Relaxed structures from a DFT study of these cases:
- MoCl5 adsorbed on amorphous Si2N2O with 1.7 NH2, 3.4 OH and 3.4 NH per nm²
- the reaction O-H* + MoCl5 → O-MoCl4* + HCl on amorphous Si2N2O with 1.7 NH2, 3.4 OH and 3.4 NH per nm²
- the reaction N-H* + MoCl5 → N-MoCl4* + HCl on amorphous Si2N2O with 1.7 NH2, 3.4 OH and 3.4 NH per nm²

They can include metastable forms and reference structures, such as a clean host or a free molecule. Learned potentials proposed many of the starting structures, and made any amorphous part.

A slab (Cl5H24MoN38O18Si35, net moment 1 μB), relaxed in r2SCAN+rVV10 with the first 43 atoms held:
121
Lattice="10.922 0 0 0.0679 10.7905 0 0 0 30" pbc="T T F"
H 0.708 9.594 6
H 10.115 7.177 6.79
N 0.896 10.101 6.853
H 7.608 5.787 6.981
H 4.85 7.588 7.139
H 3.106 3.447 7.18
H 0.412 4.178 7.15
H 6.426 8.573 7.28
H 3.903 5.499 7.486
H 7.761 3.693 7.649
O 9.733 1.228 7.785
H 4.053 0.94 7.923
N 7.094 8.241 7.956
Si 10.594 10.637 7.956
N 2.712 3.195 8.079
Si 4.576 6.609 8.206
Si 7.427 6.565 8.23
Si 10.137 7.73 8.165
N 9.49 9.339 8.226
N 7.232 0.273 8.261
Si 1.631 9.395 8.302
H 3.095 9.39 8.338
N 7.762 3.068 8.436
Si 1.142 3.917 8.402
H 6.286 0.528 8.525
Si 8.35 1.5 8.583
N 0.922 7.84 8.628
Si 3.59 1.934 8.909
Si 7.85 9.495 8.861
N 6.018 6.035 9.082
N 8.939 6.819 9.06
N 0.775 10.541 9.269
N 3.588 7.161 9.469
O 0.424 2.97 9.571
N 1.164 5.246 9.554
Si 1.85 6.815 9.665
O 4.874 2.335 9.835
O 2.588 1.441 10.069
Si 8.107 3.356 10.133
N 8.503 1.684 10.304
N 9.365 4.446 10.44
Si 9.002 6.091 10.548
Si 0.161 4.258 10.594
Si 1.456 0.441 10.609
N 7.649 9.663 10.613
Si 6.162 5.469 10.728
N 6.687 3.83 10.956
Si 3.834 7.18 11.185
Si 7.769 0.54 11.261
Si 5.559 2.576 11.292
O 10.343 6.602 11.286
N 2.104 7.259 11.346
O 2.452 10.042 11.275
N 7.519 6.313 11.391
O 4.799 5.897 11.5
N 0.422 1.041 11.882
N 6.274 1.126 11.991
O 4.395 8.375 12.133
Si 1.813 8.784 12.073
N 0.141 9.111 12.073
O 4.572 3.407 12.266
N 0.436 4.013 12.319
Si 7.963 9.207 12.322
Si 10.43 7.643 12.544
N 8.8 10.726 12.538
Si 10.468 10.612 12.693
Si 0.833 2.404 12.866
Si 8.009 6.412 13.032
N 8.832 7.91 12.961
N 2.459 2.22 13.294
N 6.645 9.321 13.424
Si 5.948 0.163 13.462
Si 3.66 3.383 13.578
N 8.995 5.134 13.698
Si 10.754 5.081 13.671
N 0.367 6.746 13.698
N 2.322 8.672 13.72
Si 4.002 8.953 13.662
N 4.341 10.662 13.751
O 3.157 4.795 14.17
O 0.015 2.146 14.286
O 10.741 10.476 14.309
Si 3.268 1.114 14.365
N 6.933 6.45 14.352
O 6.639 0.997 14.727
N 4.416 2.412 14.778
Si 1.368 7.684 14.781
Si 6.472 8.112 14.751
N 4.789 8.167 14.939
O 6.926 3.688 14.985
Si 7.803 5.075 15.01
Si 0.372 0.86 15.249
N 0.555 4.583 15.158
Si 6.019 2.386 15.262
H 0.334 3.633 15.427
H 4.27 7.428 15.407
N 2.069 0.633 15.464
Si 2.201 5.016 15.501
H 10.711 9.047 15.595
N 2.327 6.681 15.794
O 0.501 8.478 15.909
O 7.373 8.686 15.965
H 2.344 10.698 16.141
H 9.778 5.26 16.21
N 8.767 5.247 16.434
O 10.66 0.92 16.712
O 2.736 4.094 16.732
H 2.178 6.932 16.766
H 7.561 8.166 16.759
H 9.914 1.465 17.002
N 5.959 2.276 17.082
H 5.484 1.438 17.41
H 5.46 3.103 17.436
H 6.91 2.324 17.53
H 2.126 3.985 17.47
Cl 6.216 5.458 17.528
Cl 8.708 2.777 18.273
Mo 8.582 5.297 18.333
Cl 10.864 5.234 18.684
Cl 8.607 7.581 18.698
Cl 7.588 4.901 20.349

A slab (Cl5H24MoN38O18Si35, net moment 1 μB), relaxed in r2SCAN+rVV10 with the first 43 atoms held:
121
Lattice="10.922 0 0 0.0679 10.7905 0 0 0 30" pbc="T T F"
H 0.708 9.594 6
H 10.115 7.177 6.79
N 0.896 10.101 6.853
H 7.608 5.787 6.981
H 4.85 7.588 7.139
H 3.106 3.447 7.18
H 0.412 4.178 7.15
H 6.426 8.573 7.28
H 3.903 5.499 7.486
H 7.761 3.693 7.649
O 9.733 1.228 7.785
H 4.053 0.94 7.923
N 7.094 8.241 7.956
Si 10.594 10.637 7.956
N 2.712 3.195 8.079
Si 4.576 6.609 8.206
Si 7.427 6.565 8.23
Si 10.137 7.73 8.165
N 9.49 9.339 8.226
N 7.232 0.273 8.261
Si 1.631 9.395 8.302
H 3.095 9.39 8.338
N 7.762 3.068 8.436
Si 1.142 3.917 8.402
H 6.286 0.528 8.525
Si 8.35 1.5 8.583
N 0.922 7.84 8.628
Si 3.59 1.934 8.909
Si 7.85 9.495 8.861
N 6.018 6.035 9.082
N 8.939 6.819 9.06
N 0.775 10.541 9.269
N 3.588 7.161 9.469
O 0.424 2.97 9.571
N 1.164 5.246 9.554
Si 1.85 6.815 9.665
O 4.874 2.335 9.835
O 2.588 1.441 10.069
Si 8.107 3.356 10.133
N 8.503 1.684 10.304
N 9.365 4.446 10.44
Si 9.002 6.091 10.548
Si 0.161 4.258 10.594
Si 1.453 0.445 10.609
N 7.655 9.662 10.612
Si 6.167 5.474 10.736
N 6.688 3.833 10.953
Si 3.833 7.183 11.183
Si 7.767 0.543 11.263
Si 5.565 2.574 11.288
O 10.338 6.614 11.284
N 2.101 7.262 11.344
O 2.447 10.041 11.268
N 7.527 6.316 11.408
O 4.804 5.907 11.506
N 0.422 1.039 11.886
N 6.269 1.119 11.982
O 4.389 8.396 12.114
Si 1.801 8.787 12.061
N 0.132 9.115 12.079
O 4.576 3.378 12.267
N 0.432 4.017 12.315
Si 7.971 9.206 12.31
N 8.793 10.728 12.544
Si 10.439 7.637 12.551
Si 10.464 10.618 12.697
Si 0.831 2.414 12.867
Si 8.036 6.417 13.05
N 8.842 7.924 12.981
N 2.452 2.216 13.301
N 6.643 9.326 13.414
Si 5.924 0.183 13.46
Si 3.672 3.37 13.579
Si 3.97 8.977 13.633
N 9.01 5.144 13.729
Si 10.769 5.063 13.705
N 0.38 6.734 13.694
N 2.303 8.683 13.709
N 4.316 10.672 13.752
O 3.179 4.815 14.093
O 10.902 2.148 14.26
O 10.701 10.481 14.332
Si 3.246 1.124 14.398
N 6.957 6.465 14.366
O 6.604 0.978 14.739
O 6.721 3.715 14.693
Si 6.407 8.071 14.654
N 4.37 2.41 14.84
Si 1.384 7.665 14.776
N 4.752 8.139 14.881
Si 7.75 4.957 14.951
N 0.634 4.561 15.141
Si 0.336 0.893 15.246
Si 6.009 2.389 15.345
H 4.209 7.417 15.353
N 2.025 0.681 15.5
Si 2.265 5.005 15.466
H 10.837 9.128 15.492
H 0.285 3.75 15.625
N 2.371 6.676 15.773
H 7.56 9.634 15.787
O 0.512 8.477 15.888
O 7.249 8.736 15.986
H 2.235 0.017 16.237
H 3.302 3.34 16.474
N 8.35 4.789 16.503
O 10.593 1.005 16.703
O 2.848 4.159 16.721
H 2.277 6.93 16.75
H 9.689 0.734 16.903
H 9.091 5.345 16.894
N 6.278 2.419 17.02
H 7.949 4.109 17.133
H 6.459 1.558 17.518
H 5.749 3.06 17.594
Cl 5.804 6.608 17.714
Cl 5.022 9.839 17.658
Cl 8.923 7.58 18.167
Mo 6.892 8.596 18.155
Cl 8.089 10.656 18.294
Cl 6.497 8.505 20.364

A slab (Cl5H24MoN38O18Si35, net moment 1 μB), relaxed in r2SCAN+rVV10 with the first 43 atoms held:
121
Lattice="10.922 0 0 0.0679 10.7905 0 0 0 30" pbc="T T F"
H 0.708 9.594 6
H 10.115 7.177 6.79
N 0.896 10.101 6.853
H 7.608 5.787 6.981
H 4.85 7.588 7.139
H 3.106 3.447 7.18
H 0.412 4.178 7.15
H 6.426 8.573 7.28
H 3.903 5.499 7.486
H 7.761 3.693 7.649
O 9.733 1.228 7.785
H 4.053 0.94 7.923
N 7.094 8.241 7.956
Si 10.594 10.637 7.956
N 2.712 3.195 8.079
Si 4.576 6.609 8.206
Si 7.427 6.565 8.23
Si 10.137 7.73 8.165
N 9.49 9.339 8.226
N 7.232 0.273 8.261
Si 1.631 9.395 8.302
H 3.095 9.39 8.338
N 7.762 3.068 8.436
Si 1.142 3.917 8.402
H 6.286 0.528 8.525
Si 8.35 1.5 8.583
N 0.922 7.84 8.628
Si 3.59 1.934 8.909
Si 7.85 9.495 8.861
N 6.018 6.035 9.082
N 8.939 6.819 9.06
N 0.775 10.541 9.269
N 3.588 7.161 9.469
O 0.424 2.97 9.571
N 1.164 5.246 9.554
Si 1.85 6.815 9.665
O 4.874 2.335 9.835
O 2.588 1.441 10.069
Si 8.107 3.356 10.133
N 8.503 1.684 10.304
N 9.365 4.446 10.44
Si 9.002 6.091 10.548
Si 0.161 4.258 10.594
Si 1.453 0.445 10.609
N 7.655 9.661 10.612
Si 6.167 5.474 10.736
N 6.688 3.833 10.953
Si 3.833 7.183 11.182
Si 7.767 0.543 11.262
Si 5.564 2.574 11.288
O 10.338 6.614 11.284
N 2.101 7.262 11.344
O 2.447 10.041 11.268
N 7.527 6.316 11.408
O 4.804 5.908 11.507
N 0.422 1.039 11.886
N 6.269 1.118 11.982
O 4.389 8.397 12.113
Si 1.801 8.788 12.061
N 0.132 9.115 12.081
O 4.576 3.379 12.267
N 0.432 4.017 12.315
Si 7.971 9.206 12.309
N 8.793 10.728 12.544
Si 10.439 7.637 12.551
Si 10.463 10.618 12.697
Si 0.831 2.414 12.867
Si 8.036 6.417 13.05
N 8.842 7.923 12.981
N 2.453 2.216 13.301
N 6.643 9.326 13.413
Si 5.924 0.183 13.459
Si 3.672 3.369 13.579
Si 3.97 8.978 13.633
N 9.01 5.144 13.729
Si 10.769 5.063 13.705
N 0.381 6.734 13.694
N 2.303 8.683 13.709
N 4.317 10.672 13.752
O 3.178 4.814 14.095
O 10.903 2.148 14.26
O 10.7 10.482 14.333
Si 3.246 1.123 14.398
N 6.957 6.464 14.365
O 6.605 0.977 14.739
O 6.721 3.714 14.692
Si 6.407 8.07 14.653
N 4.37 2.41 14.84
Si 1.384 7.665 14.776
N 4.753 8.139 14.881
Si 7.75 4.955 14.95
N 0.634 4.561 15.141
Si 0.336 0.893 15.247
Si 6.009 2.388 15.345
H 4.21 7.415 15.351
N 2.025 0.68 15.499
Si 2.265 5.005 15.467
H 10.837 9.127 15.49
H 0.283 3.752 15.627
N 2.371 6.676 15.773
H 7.556 9.637 15.783
O 0.512 8.477 15.887
O 7.251 8.737 15.984
H 2.234 0.014 16.235
H 3.3 3.34 16.478
N 8.352 4.785 16.501
O 10.595 1.005 16.704
O 2.846 4.16 16.723
H 2.278 6.93 16.75
H 9.693 0.732 16.909
H 9.092 5.342 16.893
N 6.274 2.417 17.021
H 7.942 4.114 17.136
H 6.477 1.559 17.516
H 5.734 3.046 17.598
Cl 5.797 6.612 17.711
Cl 5.027 9.839 17.661
Cl 8.925 7.581 18.162
Mo 6.896 8.595 18.153
Cl 8.088 10.66 18.294
Cl 6.512 8.495 20.365

A slab (Cl5H24MoN38O18Si35, net moment 1 μB), relaxed in r2SCAN+rVV10 with the first 43 atoms held:
121
Lattice="10.922 0 0 0.0679 10.7905 0 0 0 30" pbc="T T F"
H 0.708 9.594 6
H 10.115 7.177 6.79
N 0.896 10.101 6.853
H 7.608 5.787 6.981
H 4.85 7.588 7.139
H 3.106 3.447 7.18
H 0.412 4.178 7.15
H 6.426 8.573 7.28
H 3.903 5.499 7.486
H 7.761 3.693 7.649
O 9.733 1.228 7.785
H 4.053 0.94 7.923
N 7.094 8.241 7.956
Si 10.594 10.637 7.956
N 2.712 3.195 8.079
Si 4.576 6.609 8.206
Si 7.427 6.565 8.23
Si 10.137 7.73 8.165
N 9.49 9.339 8.226
N 7.232 0.273 8.261
Si 1.631 9.395 8.302
H 3.095 9.39 8.338
N 7.762 3.068 8.436
Si 1.142 3.917 8.402
H 6.286 0.528 8.525
Si 8.35 1.5 8.583
N 0.922 7.84 8.628
Si 3.59 1.934 8.909
Si 7.85 9.495 8.861
N 6.018 6.035 9.082
N 8.939 6.819 9.06
N 0.775 10.541 9.269
N 3.588 7.161 9.469
O 0.424 2.97 9.571
N 1.164 5.246 9.554
Si 1.85 6.815 9.665
O 4.874 2.335 9.835
O 2.588 1.441 10.069
Si 8.107 3.356 10.133
N 8.503 1.684 10.304
N 9.365 4.446 10.44
Si 9.002 6.091 10.548
Si 0.161 4.258 10.594
Si 1.456 0.443 10.608
N 7.654 9.658 10.609
Si 6.162 5.467 10.729
N 6.686 3.828 10.956
Si 3.831 7.177 11.187
Si 7.77 0.535 11.255
Si 5.56 2.571 11.291
O 10.34 6.596 11.291
N 2.101 7.255 11.346
O 2.451 10.038 11.268
N 7.522 6.308 11.392
O 4.798 5.896 11.5
N 0.431 1.046 11.884
N 6.265 1.11 11.965
N 0.133 9.105 12.048
O 4.38 8.376 12.139
Si 1.805 8.783 12.063
O 4.589 3.386 12.294
N 0.426 4.015 12.327
Si 7.965 9.205 12.317
Si 10.428 7.641 12.544
N 8.802 10.724 12.534
Si 10.473 10.608 12.677
Si 0.832 2.409 12.881
Si 8.007 6.411 13.033
N 8.829 7.909 12.967
N 2.459 2.233 13.326
Si 5.93 0.153 13.431
N 6.63 9.314 13.397
Si 3.67 3.39 13.603
N 8.993 5.149 13.744
Si 10.758 5.077 13.698
N 0.364 6.747 13.702
N 2.301 8.688 13.716
Si 3.98 8.965 13.663
N 4.323 10.675 13.756
O 3.168 4.819 14.153
O 10.923 2.14 14.291
N 6.888 6.443 14.316
O 10.774 10.45 14.281
Si 3.258 1.126 14.4
O 6.644 0.986 14.673
Si 6.45 8.112 14.721
N 4.417 2.421 14.828
Si 1.357 7.697 14.781
N 4.773 8.184 14.94
O 6.939 3.666 14.976
Si 7.756 5.084 15.005
Si 0.343 0.843 15.24
N 0.586 4.586 15.171
Si 6.039 2.359 15.254
H 4.251 7.445 15.406
N 2.045 0.664 15.502
H 0.332 3.673 15.519
Si 2.22 5.042 15.502
H 10.675 9.024 15.623
N 2.342 6.712 15.785
O 0.48 8.466 15.921
O 7.377 8.669 15.925
H 2.318 10.754 16.205
H 9.57 5.535 16.365
N 8.564 5.37 16.51
O 10.455 0.783 16.618
O 2.687 4.169 16.786
H 2.163 6.947 16.758
H 7.454 8.197 16.768
N 6.13 2.104 17.062
H 10.216 1.546 17.16
H 3.538 4.413 17.171
H 5.754 1.201 17.344
H 7.111 2.179 17.428
Cl 5.871 5.246 17.426
H 5.63 2.859 17.545
Cl 8.82 2.881 18.277
Mo 8.263 5.326 18.4
Cl 7.876 7.57 18.848
Cl 10.439 5.606 18.978
Cl 7.146 4.681 20.282

A slab (Cl5H24MoN38O18Si35, net moment 1 μB), relaxed in r2SCAN+rVV10 with the first 43 atoms held:
121
Lattice="10.922 0 0 0.0679 10.7905 0 0 0 30" pbc="T T F"
H 0.708 9.594 6
H 10.115 7.177 6.79
N 0.896 10.101 6.853
H 7.608 5.787 6.981
H 4.85 7.588 7.139
H 3.106 3.447 7.18
H 0.412 4.178 7.15
H 6.426 8.573 7.28
H 3.903 5.499 7.486
H 7.761 3.693 7.649
O 9.733 1.228 7.785
H 4.053 0.94 7.923
N 7.094 8.241 7.956
Si 10.594 10.637 7.956
N 2.712 3.195 8.079
Si 4.576 6.609 8.206
Si 7.427 6.565 8.23
Si 10.137 7.73 8.165
N 9.49 9.339 8.226
N 7.232 0.273 8.261
Si 1.631 9.395 8.302
H 3.095 9.39 8.338
N 7.762 3.068 8.436
Si 1.142 3.917 8.402
H 6.286 0.528 8.525
Si 8.35 1.5 8.583
N 0.922 7.84 8.628
Si 3.59 1.934 8.909
Si 7.85 9.495 8.861
N 6.018 6.035 9.082
N 8.939 6.819 9.06
N 0.775 10.541 9.269
N 3.588 7.161 9.469
O 0.424 2.97 9.571
N 1.164 5.246 9.554
Si 1.85 6.815 9.665
O 4.874 2.335 9.835
O 2.588 1.441 10.069
Si 8.107 3.356 10.133
N 8.503 1.684 10.304
N 9.365 4.446 10.44
Si 9.002 6.091 10.548
Si 0.161 4.258 10.594
Si 1.453 0.445 10.609
N 7.656 9.658 10.61
Si 6.166 5.472 10.735
N 6.688 3.833 10.952
Si 3.832 7.18 11.182
Si 7.765 0.54 11.258
Si 5.564 2.573 11.289
O 10.337 6.612 11.287
N 2.1 7.261 11.343
O 2.447 10.039 11.265
N 7.528 6.312 11.409
O 4.802 5.904 11.505
N 0.426 1.04 11.889
N 6.266 1.113 11.968
O 4.389 8.392 12.114
Si 1.799 8.787 12.059
N 0.13 9.115 12.077
O 4.589 3.375 12.286
N 0.433 4.017 12.318
Si 7.971 9.205 12.308
N 8.793 10.727 12.539
Si 10.437 7.638 12.552
Si 10.463 10.619 12.694
Si 0.838 2.414 12.871
N 8.84 7.921 12.983
Si 8.033 6.414 13.052
N 2.458 2.218 13.308
Si 5.922 0.186 13.448
N 6.642 9.327 13.409
Si 3.681 3.364 13.599
Si 3.967 8.98 13.63
N 9.014 5.148 13.748
Si 10.775 5.067 13.709
N 0.382 6.736 13.694
N 2.3 8.687 13.706
N 4.317 10.672 13.743
O 3.195 4.809 14.121
O 10.914 2.148 14.268
O 10.696 10.483 14.329
Si 3.251 1.12 14.402
N 6.942 6.467 14.357
Si 6.402 8.077 14.65
O 6.607 0.993 14.71
O 6.776 3.712 14.75
Si 1.382 7.671 14.775
N 4.378 2.397 14.852
N 4.749 8.144 14.88
Si 7.763 4.988 14.975
Si 0.344 0.885 15.247
N 0.63 4.572 15.153
H 4.205 7.417 15.344
Si 6.013 2.395 15.355
N 2.029 0.661 15.494
Si 2.266 5.009 15.482
H 10.83 9.13 15.484
H 0.317 3.721 15.595
H 7.586 9.635 15.747
N 2.369 6.684 15.769
O 0.502 8.48 15.884
O 7.246 8.755 15.982
H 2.307 10.786 16.23
N 8.411 4.916 16.531
H 3.486 3.507 16.593
O 10.601 0.989 16.704
H 9.269 5.422 16.702
H 2.295 6.943 16.747
O 2.801 4.168 16.755
H 9.697 0.713 16.894
N 6.144 2.497 17.042
H 7.796 4.989 17.33
H 7.046 2.742 17.425
H 5.733 1.765 17.605
Cl 4.978 9.934 17.591
Cl 5.696 6.77 17.745
Cl 7.942 0.002 18.19
Mo 6.874 8.729 18.151
Cl 8.882 7.673 18.254
Cl 6.518 8.685 20.366

A slab (Cl5H24MoN38O18Si35, net moment 1.3 μB), relaxed in r2SCAN+rVV10 with the first 43 atoms held:
121
Lattice="10.922 0 0 0.0679 10.7905 0 0 0 30" pbc="T T F"
H 0.708 9.594 6
H 10.115 7.177 6.79
N 0.896 10.101 6.853
H 7.608 5.787 6.981
H 4.85 7.588 7.139
H 3.106 3.447 7.18
H 0.412 4.178 7.15
H 6.426 8.573 7.28
H 3.903 5.499 7.486
H 7.761 3.693 7.649
O 9.733 1.228 7.785
H 4.053 0.94 7.923
N 7.094 8.241 7.956
Si 10.594 10.637 7.956
N 2.712 3.195 8.079
Si 4.576 6.609 8.206
Si 7.427 6.565 8.23
Si 10.137 7.73 8.165
N 9.49 9.339 8.226
N 7.232 0.273 8.261
Si 1.631 9.395 8.302
H 3.095 9.39 8.338
N 7.762 3.068 8.436
Si 1.142 3.917 8.402
H 6.286 0.528 8.525
Si 8.35 1.5 8.583
N 0.922 7.84 8.628
Si 3.59 1.934 8.909
Si 7.85 9.495 8.861
N 6.018 6.035 9.082
N 8.939 6.819 9.06
N 0.775 10.541 9.269
N 3.588 7.161 9.469
O 0.424 2.97 9.571
N 1.164 5.246 9.554
Si 1.85 6.815 9.665
O 4.874 2.335 9.835
O 2.588 1.441 10.069
Si 8.107 3.356 10.133
N 8.503 1.684 10.304
N 9.365 4.446 10.44
Si 9.002 6.091 10.548
Si 0.161 4.258 10.594
Si 1.46 0.439 10.613
N 7.652 9.658 10.608
Si 6.163 5.466 10.732
N 6.686 3.827 10.952
Si 3.83 7.172 11.191
Si 7.761 0.541 11.257
Si 5.563 2.568 11.292
O 10.336 6.612 11.287
N 2.1 7.254 11.346
O 2.45 10.029 11.265
N 7.524 6.309 11.387
O 4.794 5.886 11.495
N 0.434 1.04 11.888
N 6.263 1.108 11.969
O 4.384 8.365 12.148
Si 1.805 8.778 12.07
N 0.134 9.108 12.073
O 4.594 3.359 12.301
N 0.42 4.023 12.319
Si 7.956 9.205 12.322
N 8.797 10.721 12.524
Si 10.425 7.638 12.555
Si 10.468 10.613 12.683
Si 0.832 2.424 12.87
Si 8.01 6.407 13.032
N 8.824 7.913 12.97
N 2.449 2.235 13.334
Si 5.909 0.173 13.45
N 6.622 9.329 13.402
Si 3.686 3.37 13.613
Si 10.745 5.071 13.723
N 0.363 6.74 13.706
N 2.302 8.677 13.721
Si 3.975 8.975 13.665
N 4.297 10.681 13.75
N 8.982 5.152 13.763
O 3.203 4.822 14.117
O 10.883 2.152 14.251
N 6.862 6.449 14.276
O 10.698 10.474 14.311
Si 3.235 1.126 14.421
O 6.593 0.973 14.711
Si 6.442 8.089 14.693
O 6.782 3.695 14.792
Si 1.368 7.673 14.788
N 4.375 2.407 14.885
Si 7.674 5.047 14.975
N 4.774 8.213 14.958
N 0.636 4.562 15.143
Si 0.31 0.887 15.226
Si 6.034 2.361 15.369
H 4.243 7.46 15.393
N 1.992 0.674 15.506
Si 2.265 5.02 15.474
H 10.75 9.07 15.537
H 0.334 3.71 15.589
N 2.36 6.688 15.782
O 0.497 8.48 15.906
O 7.409 8.411 15.97
H 2.248 10.741 16.193
H 3.358 3.391 16.482
H 7.265 9.219 16.471
N 8.049 5.218 16.615
H 9.53 0.979 16.672
O 10.491 1.002 16.658
O 2.84 4.171 16.733
H 2.239 6.937 16.76
H 8.531 6.055 16.913
N 6.404 2.29 17.029
H 8.333 4.411 17.15
H 6.168 1.457 17.551
H 6.245 3.111 17.595
Cl 4.196 10.447 17.78
Cl 5.482 6.748 18.101
Mo 4.827 8.653 19.004
Cl 6.983 9.563 18.976
Cl 2.607 8.001 19.071
Cl 4.824 8.843 21.228

A slab (H24N38O18Si35), relaxed in r2SCAN+rVV10 with the first 43 atoms held:
115
Lattice="10.922 0 0 0.0679 10.7905 0 0 0 30" pbc="T T F"
H 0.708 9.594 6
H 10.115 7.177 6.79
N 0.896 10.101 6.853
H 7.609 5.787 6.981
H 4.85 7.588 7.139
H 3.106 3.447 7.18
H 0.412 4.178 7.151
H 6.426 8.573 7.281
H 3.903 5.499 7.486
H 7.761 3.693 7.649
O 9.733 1.228 7.785
H 4.053 0.94 7.923
N 7.094 8.241 7.956
Si 10.594 10.637 7.956
N 2.712 3.195 8.079
Si 4.576 6.609 8.206
Si 7.427 6.565 8.23
Si 10.137 7.73 8.165
N 9.49 9.339 8.226
N 7.232 0.273 8.261
Si 1.631 9.395 8.302
H 3.095 9.39 8.338
N 7.762 3.069 8.437
Si 1.142 3.917 8.402
H 6.286 0.528 8.525
Si 8.35 1.501 8.583
N 0.922 7.84 8.628
Si 3.59 1.934 8.909
Si 7.85 9.495 8.861
N 6.018 6.035 9.082
N 8.939 6.819 9.06
N 0.775 10.541 9.269
N 3.588 7.161 9.469
O 0.424 2.97 9.571
N 1.164 5.246 9.554
Si 1.85 6.815 9.665
O 4.874 2.335 9.835
O 2.588 1.441 10.069
Si 8.107 3.356 10.133
N 8.503 1.684 10.305
N 9.365 4.446 10.44
Si 9.002 6.091 10.548
Si 0.161 4.258 10.594
Si 1.459 0.439 10.608
N 7.656 9.655 10.611
Si 6.165 5.468 10.732
N 6.687 3.829 10.954
Si 3.833 7.173 11.188
Si 7.765 0.535 11.254
Si 5.567 2.565 11.289
O 10.336 6.613 11.285
N 2.102 7.256 11.347
O 2.452 10.035 11.271
N 7.524 6.313 11.397
O 4.796 5.889 11.499
N 0.43 1.039 11.883
N 6.264 1.104 11.961
O 4.387 8.367 12.147
Si 1.812 8.781 12.07
N 0.14 9.108 12.082
O 4.593 3.357 12.297
N 0.423 4.018 12.318
Si 7.958 9.207 12.321
N 8.798 10.726 12.536
Si 10.431 7.636 12.551
Si 10.465 10.614 12.679
Si 0.831 2.418 12.86
Si 8.01 6.418 13.042
N 8.834 7.92 12.984
N 2.447 2.225 13.323
Si 5.922 0.176 13.447
N 6.629 9.329 13.411
Si 3.676 3.37 13.6
Si 10.745 5.064 13.71
N 0.372 6.729 13.694
N 2.311 8.674 13.722
Si 3.988 8.972 13.666
N 8.985 5.151 13.752
N 4.308 10.681 13.755
O 3.177 4.818 14.106
O 10.892 2.154 14.251
N 6.905 6.472 14.324
O 10.719 10.481 14.314
Si 3.241 1.125 14.412
O 6.602 1.017 14.683
Si 6.444 8.113 14.728
O 6.721 3.743 14.812
Si 1.375 7.66 14.772
N 4.357 2.418 14.883
Si 7.707 5.032 14.981
N 4.775 8.212 14.963
N 0.613 4.563 15.147
Si 0.328 0.899 15.228
Si 6.012 2.377 15.356
H 4.252 7.463 15.412
H 10.878 9.176 15.421
N 2.009 0.682 15.518
Si 2.247 5.003 15.467
H 0.302 3.712 15.586
N 2.344 6.672 15.787
O 0.471 8.48 15.862
H 8.196 8.425 16.086
O 7.249 8.588 16.07
H 2.274 10.762 16.213
H 3.334 3.364 16.443
H 9.54 0.989 16.65
N 8.22 5.058 16.585
O 10.502 0.996 16.659
O 2.821 4.141 16.718
H 2.217 6.916 16.763
H 9.017 5.598 16.881
N 6.346 2.258 17.028
H 8.076 4.241 17.159
H 6.265 1.343 17.448
H 5.964 2.955 17.652

A slab (Cl4H23MoN38O18Si35, net moment 1 μB), relaxed in r2SCAN+rVV10 with the first 43 atoms held:
119
Lattice="10.922 0 0 0.0679 10.7905 0 0 0 30" pbc="T T F"
H 0.708 9.594 6
H 10.115 7.177 6.79
N 0.896 10.101 6.853
H 7.609 5.787 6.981
H 4.85 7.588 7.139
H 3.106 3.447 7.18
H 0.412 4.178 7.151
H 6.426 8.573 7.281
H 3.903 5.499 7.486
H 7.761 3.693 7.649
O 9.733 1.228 7.785
H 4.053 0.94 7.923
N 7.094 8.241 7.956
Si 10.594 10.637 7.956
N 2.712 3.195 8.079
Si 4.576 6.609 8.206
Si 7.427 6.565 8.23
Si 10.137 7.73 8.165
N 9.49 9.339 8.226
N 7.232 0.273 8.261
Si 1.631 9.395 8.302
H 3.095 9.39 8.338
N 7.762 3.069 8.437
Si 1.142 3.917 8.402
H 6.286 0.528 8.525
Si 8.35 1.501 8.583
N 0.922 7.84 8.628
Si 3.59 1.934 8.909
Si 7.85 9.495 8.861
N 6.018 6.035 9.082
N 8.939 6.819 9.06
N 0.775 10.541 9.269
N 3.588 7.161 9.469
O 0.424 2.97 9.571
N 1.164 5.246 9.554
Si 1.85 6.815 9.665
O 4.874 2.335 9.835
O 2.588 1.441 10.069
Si 8.107 3.356 10.133
N 8.503 1.684 10.305
N 9.365 4.446 10.44
Si 9.002 6.091 10.548
Si 0.161 4.258 10.594
Si 1.452 0.447 10.609
N 7.654 9.661 10.616
Si 6.165 5.47 10.733
N 6.687 3.831 10.954
Si 3.832 7.185 11.185
Si 7.765 0.543 11.264
Si 5.563 2.571 11.29
O 10.335 6.613 11.288
N 2.101 7.263 11.344
O 2.445 10.041 11.268
N 7.527 6.312 11.398
O 4.804 5.909 11.505
N 0.421 1.043 11.883
N 6.268 1.116 11.983
O 4.386 8.393 12.128
Si 1.794 8.788 12.058
N 0.125 9.115 12.071
O 4.574 3.378 12.267
N 0.422 4.022 12.319
Si 7.971 9.21 12.318
N 8.792 10.731 12.546
Si 10.433 7.64 12.553
Si 10.464 10.621 12.693
Si 0.825 2.42 12.869
Si 8.032 6.411 13.036
N 8.835 7.92 12.983
N 2.446 2.225 13.307
N 6.641 9.329 13.426
Si 5.923 0.191 13.472
Si 3.669 3.376 13.58
Si 3.955 8.995 13.638
Si 10.76 5.069 13.716
N 0.374 6.739 13.697
N 2.292 8.69 13.708
N 8.998 5.155 13.758
N 4.31 10.685 13.751
O 3.181 4.826 14.089
O 10.894 2.15 14.259
N 6.906 6.46 14.307
O 10.718 10.479 14.32
Si 3.243 1.136 14.407
Si 6.378 8.059 14.617
O 6.594 0.996 14.736
O 6.744 3.715 14.716
N 4.367 2.422 14.843
Si 1.376 7.673 14.778
N 4.739 8.17 14.902
Si 7.711 5.001 14.969
N 0.64 4.563 15.142
Si 0.335 0.892 15.241
Si 6.01 2.397 15.351
H 4.182 7.458 15.378
N 2.022 0.693 15.512
Si 2.269 5.016 15.463
H 10.81 9.114 15.524
H 0.295 3.758 15.638
N 2.373 6.688 15.772
O 0.512 8.479 15.898
O 7.214 8.526 16.041
H 2.236 0.036 16.255
H 3.323 3.363 16.48
N 8.143 5.022 16.582
O 10.566 0.994 16.69
O 2.858 4.178 16.72
H 2.247 6.931 16.75
H 9.627 0.828 16.815
N 6.298 2.422 17.025
H 8.755 5.7 17.01
H 7.958 4.217 17.162
H 6.198 1.558 17.541
H 5.904 3.185 17.56
Mo 7.158 8.798 17.791
Cl 5.121 9.943 17.787
Cl 9.171 7.802 18.351
Cl 8.093 10.736 18.573
Cl 6.108 7.173 18.961
